Relaxed point defects in Ca4P2O (I4/mmm)

Each is one defect in a periodic cell, named by the atoms that it adds and removes. Nearby atoms may have rearranged, and its site needn't be the most stable one. Unless it was free, the lattice is the bulk crystal's, which may come from another functional.

O in place of one Ca atom (Ca27O8P14, charge -2), relaxed in r2SCAN+rVV10:
49
Lattice="8.9432 -4.4716 0 2.2358 6.7074 -7.4988 2.2358 6.7074 7.4988" pbc="T T T"
P 4.369 4.526 -5.427
P 8.783 4.459 -5.298
Ca 11.129 2.382 -4.923
Ca 6.704 6.7 -4.861
Ca 6.737 2.227 -4.835
Ca 4.49 4.57 -2.595
Ca 8.854 -0.272 -2.484
Ca 8.899 4.491 -2.498
Ca 4.473 8.938 -2.497
P 2.704 2.239 -2.089
P 6.645 2.234 -1.976
P 2.248 6.688 -2.011
P 6.677 6.713 -1.959
P 11.122 6.68 -2.014
O 8.937 -0.042 -0.055
Ca 8.911 2.163 -0.01
O 8.913 4.46 0.04
Ca 11.147 4.467 0.046
O 4.43 8.953 0.043
Ca 4.428 11.244 0.019
Ca 6.768 -0.313 0.074
Ca 2.152 0.253 0.082
Ca 4.655 2.201 0.132
Ca 2.169 4.226 0.056
Ca 6.684 4.532 0.066
Ca 4.349 6.685 0.094
Ca 9.011 6.743 0.059
Ca 6.658 8.892 0.102
O 8.92 8.965 0.068
Ca 11.215 9.231 0.054
Ca 8.716 11.204 0.063
O 4.467 -0.011 0.16
O 4.444 4.459 0.17
P 6.767 2.187 2.092
P 11.109 2.21 2.088
P 6.686 6.696 2.07
P 11.14 6.741 2.085
P 2.338 2.244 2.186
Ca 8.954 -0.14 2.578
Ca 8.863 4.4 2.579
Ca 4.362 4.493 2.661
Ca 4.365 9.004 2.692
O 3.32 8.934 4.783
Ca 6.741 6.632 4.92
Ca 6.699 2.239 4.958
Ca 11.09 2.477 5.023
P 8.713 4.459 5.407
P 4.41 4.5 5.517
O 11.155 2.272 7.467

O in place of one Ca atom (Ca27O8P14, charge -4), relaxed in r2SCAN+rVV10:
49
Lattice="8.9432 -4.4716 0 2.2358 6.7074 -7.4988 2.2358 6.7074 7.4988" pbc="T T T"
O 11.074 2.062 -6.638
P 4.493 4.373 -5.399
P 8.717 4.627 -5.375
Ca 6.575 6.788 -5.015
Ca 6.834 2.327 -4.907
Ca 10.816 1.788 -4.577
Ca 4.658 4.549 -2.602
Ca 8.946 4.619 -2.551
Ca 4.491 8.975 -2.578
Ca 8.894 -1.319 -2.207
P 2.744 2.509 -2.172
P 11.172 6.684 -2.074
P 6.747 2.413 -2.03
P 6.776 6.801 -2.036
P 2.426 6.892 -1.937
Ca 8.96 2.17 -0.182
Ca 11.583 9.616 -0.189
Ca 6.663 -0.088 -0.075
O 8.919 -0.101 -0.061
Ca 1.678 0.66 -0.116
Ca 2.247 4.422 -0.073
O 8.992 4.508 -0.05
Ca 4.587 2.305 -0.005
Ca 6.782 4.58 -0.009
Ca 4.49 6.748 0.041
Ca 6.778 8.922 0.025
O 9.062 9.027 0.003
O 4.343 0.115 0.055
O 4.544 4.549 0.097
Ca 11.224 4.46 0.072
Ca 9.203 6.813 0.091
O 4.537 8.987 0.112
Ca 4.488 11.245 0.115
P 11.169 2.241 1.911
P 6.784 2.256 2.005
P 6.762 6.748 2.014
P 2.447 2.443 2.117
Ca 8.907 -0.37 2.325
P 11.1 6.428 2.285
Ca 4.582 4.432 2.554
Ca 8.871 4.436 2.555
Ca 4.58 8.988 2.581
Ca 2.149 6.179 4.589
Ca 6.772 2.229 4.928
Ca 6.606 6.88 4.903
P 8.323 4.692 5.291
P 4.317 4.479 5.462
O 11.134 3.309 5.968
Ca 6.432 4.607 7.466

O in place of one Ca atom (Ca27O8P14, charge -3, atomic moments summing to 0.5 μB), relaxed in r2SCAN+rVV10:
49
Lattice="8.9432 -4.4716 0 2.2358 6.7074 -7.4988 2.2358 6.7074 7.4988" pbc="T T T"
O 11.078 2.056 -6.721
P 4.481 4.353 -5.38
P 8.734 4.605 -5.372
Ca 6.569 6.768 -4.995
Ca 6.828 2.32 -4.901
Ca 10.834 1.868 -4.63
Ca 4.632 4.572 -2.581
Ca 8.943 4.628 -2.554
Ca 4.495 8.966 -2.58
Ca 8.891 -1.15 -2.241
P 2.719 2.464 -2.177
P 11.201 6.698 -2.066
P 6.692 2.372 -2.025
P 6.775 6.787 -2.034
P 2.416 6.851 -1.946
Ca 8.946 2.167 -0.19
Ca 11.564 9.609 -0.18
O 8.919 -0.086 -0.056
Ca 1.685 0.668 -0.111
O 8.988 4.499 -0.056
Ca 6.667 -0.096 -0.018
Ca 4.59 2.288 0.032
Ca 2.24 4.42 -0.038
Ca 11.222 4.446 0.048
Ca 6.776 4.571 -0.009
Ca 4.489 6.733 0.042
Ca 6.781 8.899 0.03
O 9.065 9.021 0.007
Ca 8.652 11.301 -0.007
O 4.348 0.095 0.055
O 4.534 4.532 0.082
Ca 9.209 6.806 0.104
O 4.535 8.967 0.095
Ca 4.48 11.217 0.112
P 11.161 2.232 1.913
P 6.785 2.246 2.014
P 6.763 6.725 2.024
P 2.444 2.421 2.113
Ca 8.922 -0.345 2.35
P 11.12 6.437 2.282
Ca 8.895 4.407 2.522
Ca 4.588 4.432 2.565
Ca 4.558 8.962 2.559
Ca 2.174 6.255 4.613
Ca 6.77 2.173 4.925
Ca 6.656 6.899 4.913
P 8.335 4.649 5.287
P 4.355 4.51 5.471
O 11.113 3.493 5.92

P in place of one O atom (Ca28O6P15, charge -1), loosely relaxed in r2SCAN+rVV10:
49
Lattice="8.9432 -4.4716 0 2.2358 6.7074 -7.4988 2.2358 6.7074 7.4988" pbc="T T T"
P 4.518 4.402 -5.439
P 8.897 4.549 -5.438
Ca 6.646 2.252 -4.9
Ca 6.774 6.681 -4.89
Ca 11.166 2.221 -4.83
Ca 8.953 0.048 -2.621
Ca 4.473 4.453 -2.614
Ca 8.938 4.499 -2.614
Ca 4.454 8.887 -2.627
P 6.737 2.244 -2.059
P 2.323 2.297 -2.067
P 11.101 6.63 -2.066
P 6.681 6.691 -2.054
P 2.239 6.705 -2.018
Ca 8.952 -2.037 0.009
Ca 2.437 0.019 0.01
O 4.591 0.005 -0.004
Ca 6.754 0.032 -0.002
O 8.981 0.12 -0.007
Ca 4.514 2.244 -0.004
Ca 8.951 2.286 -0.005
O 4.491 4.45 -0.008
Ca 2.265 4.488 -0.005
Ca 6.708 4.471 -0.005
O 8.926 4.492 0.001
Ca 11.152 4.454 -0.001
Ca 4.465 6.655 -0.002
Ca 8.903 6.697 -0.007
O 4.435 8.821 -0.001
Ca 6.662 8.907 -0.009
O 8.825 8.936 -0.005
Ca 10.979 8.925 -0.009
Ca 4.468 10.978 -0.013
P 6.731 2.253 2.046
P 2.236 6.71 2.009
P 2.318 2.308 2.061
P 11.092 6.647 2.059
P 6.682 6.693 2.054
Ca 8.961 0.062 2.621
Ca 4.472 4.442 2.606
Ca 8.949 4.486 2.606
Ca 4.464 8.89 2.615
Ca 2.246 6.72 4.82
Ca 6.651 2.26 4.886
Ca 6.763 6.69 4.896
P 4.525 4.395 5.43
P 8.893 4.542 5.431
Ca 6.707 4.47 7.498
P 2.237 6.706 7.494

P in place of one Ca atom (Ca27O7P15, charge +1), relaxed in r2SCAN+rVV10:
49
Lattice="8.9432 -4.4716 0 2.2358 6.7074 -7.4988 2.2358 6.7074 7.4988" pbc="T T T"
P 8.709 4.582 -5.458
P 4.085 4.61 -5.342
Ca 6.822 2.17 -4.874
Ca 6.759 6.828 -4.903
P 2.229 5.886 -4.67
Ca 8.993 4.483 -2.705
Ca 4.433 8.899 -2.669
Ca 4.523 4.413 -2.558
Ca 8.926 -0.225 -2.486
P 2.217 6.42 -2.411
P 2.278 2.227 -2.039
P 6.746 2.228 -2.033
P 6.721 6.722 -2.038
P 11.092 6.69 -2.02
O 4.45 8.954 -0.193
Ca 4.494 11.256 -0.228
Ca 8.965 2.218 -0.086
O 4.5 4.493 -0.101
Ca 8.867 6.735 -0.094
O 4.42 0.021 0.041
Ca 6.695 -0.014 0.006
Ca 4.504 2.248 -0.007
Ca 2.249 4.389 -0.028
Ca 6.733 4.463 -0.037
Ca 4.498 6.712 -0.045
Ca 6.682 8.968 -0.033
O 8.945 -0.052 0.066
Ca 2.162 0.092 0.121
O 8.992 4.485 0.062
Ca 11.209 4.623 0.115
Ca 11.224 8.992 0.069
O 8.936 8.96 0.168
Ca 8.906 -2.322 0.449
P 2.264 6.766 1.908
P 6.754 2.27 2.018
P 2.393 2.403 2.045
P 6.728 6.742 2.02
P 11.522 6.82 2.183
Ca 8.998 0.16 2.623
Ca 8.781 4.385 2.589
Ca 4.478 4.494 2.615
Ca 4.54 8.913 2.639
Ca 6.712 2.279 4.875
Ca 11.209 2.481 4.864
Ca 6.651 6.718 4.926
P 4.544 4.457 5.479
P 8.889 4.49 5.453
O 11.164 2.297 7.105
Ca 6.703 4.502 7.466

P in place of one Ca atom (Ca27O7P15, charge +3), relaxed in r2SCAN+rVV10:
49
Lattice="8.9432 -4.4716 0 2.2358 6.7074 -7.4988 2.2358 6.7074 7.4988" pbc="T T T"
P 8.713 4.583 -5.469
P 3.983 4.663 -5.301
Ca 6.907 2.183 -4.88
Ca 6.765 6.872 -4.925
P 2.206 5.395 -4.401
Ca 8.899 4.566 -2.721
Ca 4.53 8.98 -2.672
Ca 4.637 4.358 -2.529
P 2.222 6.406 -2.549
Ca 8.847 -0.28 -2.414
P 2.274 2.244 -2.056
P 6.718 6.736 -2.065
P 6.748 2.247 -2.048
P 11.085 6.697 -1.992
O 4.497 4.512 -0.163
O 4.45 8.96 -0.202
Ca 4.487 11.271 -0.229
Ca 8.929 2.236 -0.07
Ca 4.526 6.722 -0.062
Ca 8.827 6.744 -0.115
Ca 6.686 0.005 0.038
O 8.946 -0.03 0.001
Ca 2.181 0.132 0.012
Ca 4.505 2.26 -0.006
Ca 2.254 4.395 -0.022
Ca 6.73 4.473 -0.011
Ca 6.69 8.969 -0.036
Ca 11.205 9.028 -0.027
O 4.42 0.026 0.064
O 8.992 4.501 0.095
Ca 11.207 4.628 0.102
O 8.939 8.964 0.22
Ca 8.906 -2.294 0.436
P 2.263 6.792 1.903
P 6.743 2.271 2.014
P 2.397 2.422 2.036
P 6.724 6.769 2.023
P 11.586 6.867 2.218
Ca 9.011 0.153 2.648
Ca 8.741 4.343 2.579
Ca 4.458 4.518 2.631
Ca 4.533 8.767 2.638
Ca 6.676 2.274 4.856
Ca 11.199 2.473 4.88
Ca 6.711 6.742 4.913
P 8.899 4.49 5.428
P 4.54 4.474 5.505
O 11.159 2.312 7.149
Ca 6.744 4.512 7.422

P in place of one Ca atom (Ca27O7P15, charge -1), loosely relaxed in r2SCAN+rVV10:
49
Lattice="8.9432 -4.4716 0 2.2358 6.7074 -7.4988 2.2358 6.7074 7.4988" pbc="T T T"
P 8.732 4.249 -5.526
P 4.585 4.337 -5.495
Ca 6.618 2.21 -4.866
P 9.734 2.209 -4.913
Ca 6.682 6.7 -4.91
Ca 9.026 0.141 -2.678
Ca 9.16 4.106 -2.727
Ca 4.325 4.667 -2.667
Ca 4.334 8.875 -2.649
P 2.327 2.311 -2.061
P 11.13 6.529 -2.069
P 6.604 6.715 -2.057
P 6.814 2.16 -2
P 2.286 6.693 -1.845
O 8.946 8.905 -0.251
Ca 11.21 8.919 -0.291
Ca 6.718 4.444 -0.104
Ca 8.894 6.681 -0.126
Ca 6.692 8.972 -0.099
Ca 6.753 -0.043 -0.04
Ca 4.51 2.233 -0.044
Ca 2.258 4.425 0.022
O 4.485 -0.023 0.055
Ca 8.984 2.207 0.089
O 4.508 4.478 0.058
Ca 11.184 4.47 0.052
Ca 4.47 6.719 0.081
Ca 2.215 -0.005 0.163
O 8.942 4.454 0.179
O 4.473 9.002 0.173
Ca 4.47 11.28 0.157
Ca 8.935 -2.352 0.319
O 8.965 -0.064 0.257
P 6.709 2.178 2.041
P 2.408 2.321 2.045
P 6.722 6.714 2.044
P 11.013 6.897 1.955
P 2.254 6.756 2.099
Ca 9.121 0.176 2.647
Ca 4.49 4.42 2.575
Ca 8.797 4.488 2.591
Ca 4.712 8.882 2.574
Ca 6.607 2.222 4.865
Ca 6.706 6.654 4.921
Ca 2.509 6.884 4.893
P 4.507 4.49 5.436
P 8.95 4.55 5.427
O 2.288 6.722 7.07
Ca 6.682 4.43 7.421

P in place of one Ca atom (Ca27O7P15, charge -3), loosely relaxed in r2SCAN+rVV10:
49
Lattice="8.9432 -4.4716 0 2.2358 6.7074 -7.4988 2.2358 6.7074 7.4988" pbc="T T T"
O 2.247 6.66 -7.199
P 4.444 4.43 -5.382
P 8.806 4.502 -5.344
Ca 11.19 2.467 -4.969
Ca 6.731 6.706 -4.954
Ca 6.821 2.266 -4.91
Ca 9.219 0.162 -2.628
Ca 4.49 4.483 -2.567
Ca 8.901 4.465 -2.515
Ca 4.526 8.965 -2.5
P 2.562 2.324 -2.099
P 6.843 2.183 -2.014
P 2.293 6.742 -2.028
P 6.719 6.695 -1.994
P 11.192 6.729 -2.039
Ca 6.86 -0.419 -0.209
Ca 11.318 9.373 -0.157
Ca 2.106 0.412 -0.015
Ca 4.746 2.193 0.003
O 8.977 4.496 -0.033
Ca 11.197 4.458 0.007
Ca 4.395 6.658 0.04
O 4.483 8.924 0.029
O 4.44 0.021 0.12
Ca 8.934 2.215 0.122
Ca 2.183 4.181 0.084
O 4.503 4.436 0.064
Ca 6.761 4.556 0.082
Ca 9.117 6.761 0.075
Ca 6.714 8.862 0.107
Ca 4.477 11.214 0.142
Ca 8.646 11.23 0.073
O 8.978 0.056 0.243
O 8.973 8.966 0.159
P 2.303 6.694 2.013
P 6.706 6.705 2.031
P 6.737 2.256 2.072
P 11.187 6.688 2.062
P 2.408 2.244 2.205
Ca 8.85 -0.209 2.5
Ca 4.546 4.391 2.609
Ca 4.407 8.946 2.634
Ca 9.075 4.477 2.744
Ca 2.295 6.403 4.789
Ca 6.601 2.093 4.896
Ca 6.611 6.844 4.875
P 8.026 4.467 5.3
P 10.223 4.435 5.379
P 4.361 4.453 5.505

P in place of one Ca atom (Ca27O7P15, charge +2, atomic moments summing to 0.5 μB), loosely relaxed in r2SCAN+rVV10:
49
Lattice="8.9432 -4.4716 0 2.2358 6.7074 -7.4988 2.2358 6.7074 7.4988" pbc="T T T"
P 8.719 4.582 -5.476
P 4.012 4.646 -5.32
Ca 6.865 2.169 -4.878
Ca 6.768 6.848 -4.915
P 2.202 5.677 -4.551
Ca 8.937 4.532 -2.729
Ca 4.481 8.92 -2.671
Ca 8.905 -0.251 -2.451
Ca 4.565 4.384 -2.537
P 2.216 6.388 -2.449
P 2.274 2.234 -2.035
P 6.745 2.245 -2.035
P 6.732 6.728 -2.046
P 11.083 6.696 -2.005
O 4.448 8.954 -0.211
Ca 4.49 11.257 -0.234
Ca 8.946 2.229 -0.082
O 4.5 4.503 -0.129
Ca 8.846 6.738 -0.098
Ca 6.697 -0.001 0.018
O 8.948 -0.038 0.029
Ca 4.506 2.254 -0.005
Ca 2.254 4.392 -0.015
Ca 6.729 4.467 -0.026
Ca 4.515 6.716 -0.048
Ca 6.685 8.968 -0.039
Ca 11.216 9.002 0.024
O 4.427 0.023 0.051
Ca 2.178 0.105 0.067
O 8.988 4.495 0.104
Ca 11.206 4.617 0.1
O 8.937 8.962 0.2
Ca 8.91 -2.302 0.418
P 2.266 6.774 1.903
P 6.747 2.271 2.013
P 2.398 2.411 2.03
P 6.717 6.758 2.02
P 11.552 6.84 2.202
Ca 9.001 0.163 2.63
Ca 8.759 4.355 2.579
Ca 4.463 4.502 2.632
Ca 4.529 8.863 2.646
Ca 6.694 2.272 4.858
Ca 11.208 2.487 4.882
Ca 6.683 6.734 4.915
P 8.897 4.489 5.446
P 4.55 4.468 5.495
O 11.164 2.3 7.127
Ca 6.735 4.505 7.438

P in place of one Ca atom (Ca27O7P15, charge -2, atomic moments summing to 0.5 μB), loosely relaxed in r2SCAN+rVV10:
49
Lattice="8.9432 -4.4716 0 2.2358 6.7074 -7.4988 2.2358 6.7074 7.4988" pbc="T T T"
O 2.237 6.674 -7.253
P 4.45 4.437 -5.388
P 8.812 4.496 -5.368
Ca 11.212 2.502 -4.994
Ca 6.71 6.697 -4.951
Ca 6.802 2.267 -4.897
Ca 9.236 0.221 -2.61
Ca 4.467 4.499 -2.572
Ca 8.906 4.466 -2.523
Ca 4.545 8.948 -2.501
P 2.545 2.325 -2.092
P 6.837 2.194 -2.005
P 6.727 6.69 -1.989
P 11.187 6.727 -2.028
P 2.299 6.761 -2.027
Ca 6.837 -0.346 -0.182
Ca 11.286 9.287 -0.122
Ca 2.118 0.403 -0.012
Ca 4.728 2.206 0.026
Ca 6.748 4.548 0.047
O 8.974 4.494 0.025
Ca 11.204 4.472 -0.013
O 4.488 8.926 0.046
O 4.454 0.022 0.097
Ca 8.951 2.212 0.116
Ca 2.186 4.176 0.096
O 4.494 4.445 0.079
Ca 4.391 6.662 0.059
Ca 9.091 6.756 0.08
Ca 6.713 8.853 0.122
O 8.97 8.966 0.147
Ca 8.655 11.23 0.078
O 8.972 0.041 0.204
Ca 4.495 11.21 0.156
P 2.284 6.719 2.035
P 6.761 2.259 2.084
P 6.725 6.677 2.056
P 11.18 6.68 2.076
P 2.411 2.246 2.209
Ca 8.861 -0.216 2.492
Ca 4.56 4.381 2.606
Ca 9.017 4.47 2.61
Ca 4.402 8.948 2.635
Ca 2.299 6.347 4.807
Ca 6.594 2.057 4.903
Ca 6.607 6.874 4.892
P 10.22 4.447 5.325
P 8.094 4.453 5.32
P 4.39 4.446 5.51

Ca in place of one O atom (Ca29O6P14, charge +2), relaxed in r2SCAN+rVV10:
49
Lattice="8.9432 -4.4716 0 2.2358 6.7074 -7.4988 2.2358 6.7074 7.4988" pbc="T T T"
P 4.458 4.582 -5.45
P 8.902 4.451 -5.395
Ca 6.667 2.363 -4.845
Ca 6.641 6.665 -4.841
Ca 11.178 2.281 -4.731
Ca 8.936 0.14 -2.522
Ca 8.885 4.448 -2.512
Ca 4.475 4.603 -2.519
Ca 4.416 8.806 -2.514
P 2.295 2.373 -2.066
P 6.777 2.275 -1.955
P 11.003 6.624 -1.98
P 11.161 2.253 -1.902
P 6.643 6.69 -1.931
Ca 4.429 11.241 -0.177
Ca 8.954 -2.28 -0.145
O 4.467 -0.004 -0.086
Ca 4.461 2.215 -0.089
Ca 2.221 -0.002 -0.026
O 8.929 -0.051 0.084
O 4.449 4.445 0.141
Ca 2.22 4.474 0.07
Ca 6.671 4.467 0.103
Ca 11.132 4.481 0.103
Ca 8.88 6.715 0.116
O 8.89 8.95 0.106
O 4.425 9.015 0.086
Ca 6.654 8.952 0.086
Ca 6.703 -0.039 0.187
Ca 8.912 2.219 0.169
O 8.897 4.473 0.246
Ca 4.438 6.719 0.205
Ca 11.106 8.967 0.199
P 2.171 2.14 2.05
P 6.671 2.156 2.122
P 11.154 2.22 2.131
P 11.145 6.793 2.099
P 6.626 6.753 2.21
Ca 8.871 -0.27 2.619
Ca 4.424 3.948 2.568
Ca 8.866 4.557 2.64
Ca 4.471 9.516 2.558
Ca 4.322 6.731 3.958
Ca 10.273 2.163 4.763
Ca 6.578 2.109 4.976
Ca 7.22 6.777 5.011
P 4.444 4.356 5.436
P 8.885 4.486 5.522
Ca 6.647 4.475 7.458

Ca in place of one O atom (Ca29O6P14, charge +4), loosely relaxed in r2SCAN+rVV10:
49
Lattice="8.9432 -4.4716 0 2.2358 6.7074 -7.4988 2.2358 6.7074 7.4988" pbc="T T T"
P 4.408 4.634 -5.451
P 8.969 4.42 -5.397
Ca 6.678 2.354 -4.829
Ca 6.636 6.697 -4.827
Ca 11.13 2.288 -4.622
Ca 8.899 0.121 -2.509
Ca 8.881 4.476 -2.487
Ca 4.525 4.652 -2.503
Ca 4.388 8.805 -2.488
P 2.127 2.236 -2.025
P 6.769 2.267 -1.974
P 11.174 2.251 -1.871
P 6.662 6.71 -1.939
P 11.075 6.719 -1.936
O 4.479 -0.005 -0.083
Ca 4.468 2.225 -0.145
Ca 4.417 11.158 -0.105
Ca 8.917 -2.194 -0.023
Ca 2.302 0.01 -0.038
Ca 2.213 4.48 0.04
Ca 8.88 11.186 -0.007
O 8.915 -0.04 0.072
Ca 8.909 2.222 0.14
O 4.438 4.437 0.095
Ca 6.668 4.465 0.112
Ca 8.887 6.703 0.139
Ca 6.656 8.934 0.101
O 4.428 9.006 0.098
O 8.883 8.959 0.122
Ca 6.693 -0.002 0.237
Ca 11.13 4.457 0.154
Ca 4.451 6.713 0.211
Ca 11.03 8.966 0.161
O 8.9 4.471 0.261
P 2.114 2.089 2.043
P 6.651 2.174 2.146
P 11.153 2.164 2.098
P 11.236 6.86 2.096
P 6.719 6.751 2.206
Ca 4.344 3.893 2.568
Ca 8.787 4.468 2.648
Ca 4.478 9.531 2.626
Ca 8.902 -0.214 2.659
Ca 4.435 6.701 3.836
Ca 10.443 2.178 4.704
Ca 6.596 2.103 4.979
Ca 7.269 6.718 5.019
P 4.338 4.452 5.466
P 8.935 4.407 5.556

Ca in place of one O atom (Ca29O6P14, charge +3, atomic moments summing to 0.3 μB), relaxed in r2SCAN+rVV10:
49
Lattice="8.9432 -4.4716 0 2.2358 6.7074 -7.4988 2.2358 6.7074 7.4988" pbc="T T T"
P 8.938 4.433 -5.393
P 4.432 4.61 -5.448
Ca 6.672 2.362 -4.83
Ca 6.634 6.684 -4.821
Ca 11.149 2.282 -4.67
Ca 8.909 0.111 -2.507
Ca 8.889 4.47 -2.498
Ca 4.494 4.624 -2.502
Ca 4.398 8.811 -2.492
P 2.199 2.285 -2.044
P 6.776 2.267 -1.954
P 11.165 2.252 -1.879
P 6.653 6.701 -1.925
P 11.048 6.679 -1.943
Ca 8.93 -2.237 -0.054
O 4.471 -0.007 -0.081
Ca 4.463 2.215 -0.12
Ca 4.421 11.201 -0.122
Ca 2.26 0.009 -0.032
Ca 8.883 11.184 -0.015
O 8.92 -0.048 0.082
O 4.44 4.438 0.105
Ca 2.213 4.473 0.06
Ca 6.668 4.466 0.108
Ca 11.131 4.472 0.138
Ca 8.884 6.708 0.136
Ca 6.655 8.945 0.095
O 4.426 9.013 0.093
O 8.888 8.955 0.116
Ca 6.698 -0.022 0.223
Ca 8.911 2.218 0.151
O 8.898 4.469 0.248
Ca 4.443 6.715 0.206
Ca 11.068 8.959 0.182
P 2.138 2.114 2.049
P 6.656 2.169 2.128
P 11.154 2.19 2.126
P 11.187 6.825 2.104
P 6.682 6.749 2.2
Ca 4.373 3.899 2.574
Ca 8.825 4.495 2.646
Ca 4.47 9.542 2.598
Ca 8.887 -0.218 2.652
Ca 4.415 6.71 3.863
Ca 10.407 2.176 4.769
Ca 6.604 2.107 4.979
Ca 7.261 6.736 5.023
P 4.385 4.424 5.455
P 8.914 4.439 5.551

Ca in place of one P atom (Ca29O7P13, charge +1, atomic moments summing to 0.6 μB), loosely relaxed in r2SCAN+rVV10:
49
Lattice="8.9432 -4.4716 0 2.2358 6.7074 -7.4988 2.2358 6.7074 7.4988" pbc="T T T"
Ca 6.731 4.429 -7.408
O 2.243 6.628 -7.331
P 4.466 4.379 -5.415
P 8.963 4.455 -5.344
Ca 6.801 2.079 -4.852
Ca 2.188 6.06 -4.881
Ca 6.634 6.661 -4.847
Ca 11.176 4.274 -3.556
Ca 8.791 -0.255 -2.555
Ca 4.538 4.229 -2.564
Ca 8.331 4.468 -2.531
Ca 5.112 9.008 -2.529
P 11.229 6.716 -2.095
P 6.581 2.141 -1.993
P 2.179 2.181 -1.999
P 6.767 6.743 -1.993
Ca 8.963 2.225 -0.25
Ca 11.178 4.471 -0.058
Ca 4.484 6.68 -0.138
O 4.521 8.903 -0.084
Ca 4.511 11.116 -0.122
O 8.937 -0.011 -0.027
Ca 2.225 4.376 0.025
O 4.448 4.444 -0.041
O 8.898 4.434 -0.048
Ca 8.956 6.66 -0.016
Ca 11.205 8.895 0.019
Ca 2.229 -0.034 0.071
Ca 6.695 -0.016 0.094
Ca 4.46 2.195 0.105
O 8.986 8.895 0.124
Ca 8.928 -2.287 0.195
O 4.459 -0.039 0.213
Ca 6.675 4.439 0.166
Ca 6.758 8.877 0.199
P 2.245 6.729 1.939
P 11.178 6.544 2.025
P 6.719 2.25 2.076
P 6.701 6.654 2.084
P 2.236 2.288 2.15
Ca 8.977 0.419 2.53
Ca 8.927 4.41 2.586
Ca 4.483 4.589 2.616
Ca 4.458 8.833 2.595
Ca 6.733 2.268 4.94
Ca 6.714 6.675 4.944
Ca 2.283 6.756 4.898
P 8.957 4.412 5.509
P 4.579 4.514 5.496

Ca in place of one P atom (Ca29O7P13, charge +3), relaxed in r2SCAN+rVV10:
49
Lattice="8.9432 -4.4716 0 2.2358 6.7074 -7.4988 2.2358 6.7074 7.4988" pbc="T T T"
Ca 6.647 4.481 -7.357
O 11.089 2.24 -7.213
P 8.898 4.498 -5.431
P 4.394 4.425 -5.301
Ca 6.656 2.104 -4.897
Ca 10.507 2.201 -4.902
Ca 7.208 6.772 -4.935
Ca 4.384 6.705 -3.687
Ca 8.824 -0.251 -2.558
Ca 8.774 4.585 -2.579
Ca 4.474 3.812 -2.493
Ca 4.527 9.574 -2.477
P 6.651 6.749 -2.09
P 2.17 2.136 -1.96
P 6.729 2.145 -2.034
P 11.151 6.78 -2.026
O 8.913 4.465 -0.2
Ca 6.706 -0.035 -0.104
O 8.945 -0.014 -0.058
O 4.441 4.437 -0.057
Ca 4.462 6.709 -0.051
O 4.419 8.976 -0.071
Ca 11.107 8.959 -0.12
Ca 8.894 2.226 -0.023
Ca 6.676 4.465 -0.001
Ca 11.135 4.532 -0.015
Ca 8.88 6.719 -0.018
Ca 6.653 8.958 0.039
O 8.88 8.955 0.015
Ca 8.919 -2.257 0.143
Ca 2.219 4.408 0.057
Ca 2.191 0.003 0.164
O 4.472 -0.004 0.171
Ca 4.462 2.201 0.196
Ca 4.426 11.214 0.223
P 11.159 2.247 1.949
P 6.644 6.698 2.029
P 6.774 2.287 2.051
P 11.039 6.645 2.064
P 2.24 2.282 2.192
Ca 8.901 0.095 2.627
Ca 8.887 4.459 2.622
Ca 4.504 4.596 2.622
Ca 4.391 8.822 2.632
Ca 11.167 2.274 4.878
Ca 6.666 2.373 4.937
Ca 6.631 6.653 4.942
P 8.909 4.447 5.48
P 4.467 4.596 5.548

Ca in place of one P atom (Ca29O7P13, charge +5), relaxed in r2SCAN+rVV10:
49
Lattice="8.9432 -4.4716 0 2.2358 6.7074 -7.4988 2.2358 6.7074 7.4988" pbc="T T T"
O 11.079 2.238 -7.355
Ca 6.659 4.486 -7.349
P 8.927 4.477 -5.425
P 4.306 4.474 -5.286
Ca 10.6 2.22 -5.106
Ca 6.737 2.096 -4.907
Ca 7.227 6.771 -4.942
Ca 4.43 6.689 -3.667
Ca 8.738 -0.28 -2.563
Ca 8.677 4.624 -2.568
Ca 4.571 3.739 -2.498
Ca 4.6 9.612 -2.497
P 6.634 6.757 -2.077
P 6.811 2.137 -2.038
P 11.124 6.701 -2.017
P 2.184 2.182 -1.949
O 8.918 4.444 -0.213
O 4.418 4.454 -0.184
Ca 11.082 8.932 -0.182
O 4.396 8.95 -0.196
Ca 6.708 -0.029 -0.097
O 8.965 0.003 -0.144
Ca 6.668 4.454 0
Ca 8.854 6.715 -0.012
O 8.864 8.954 0.028
Ca 8.882 -2.248 0.058
Ca 2.197 0.015 0.13
Ca 8.832 2.222 0.108
Ca 11.126 4.601 0.094
Ca 4.546 6.712 0.064
Ca 6.645 8.982 0.075
Ca 4.429 11.204 0.144
O 4.482 0.008 0.19
Ca 4.452 2.209 0.228
Ca 2.214 4.323 0.179
P 11.178 2.236 1.906
P 6.656 6.704 2.049
P 6.736 2.307 2.072
P 11.075 6.684 2.071
P 2.155 2.216 2.21
Ca 8.856 0.003 2.684
Ca 8.833 4.479 2.656
Ca 4.574 4.615 2.704
Ca 4.396 8.9 2.708
Ca 11.172 2.28 4.88
Ca 6.626 2.373 4.952
Ca 6.658 6.664 4.956
P 8.873 4.441 5.482
P 4.495 4.615 5.567
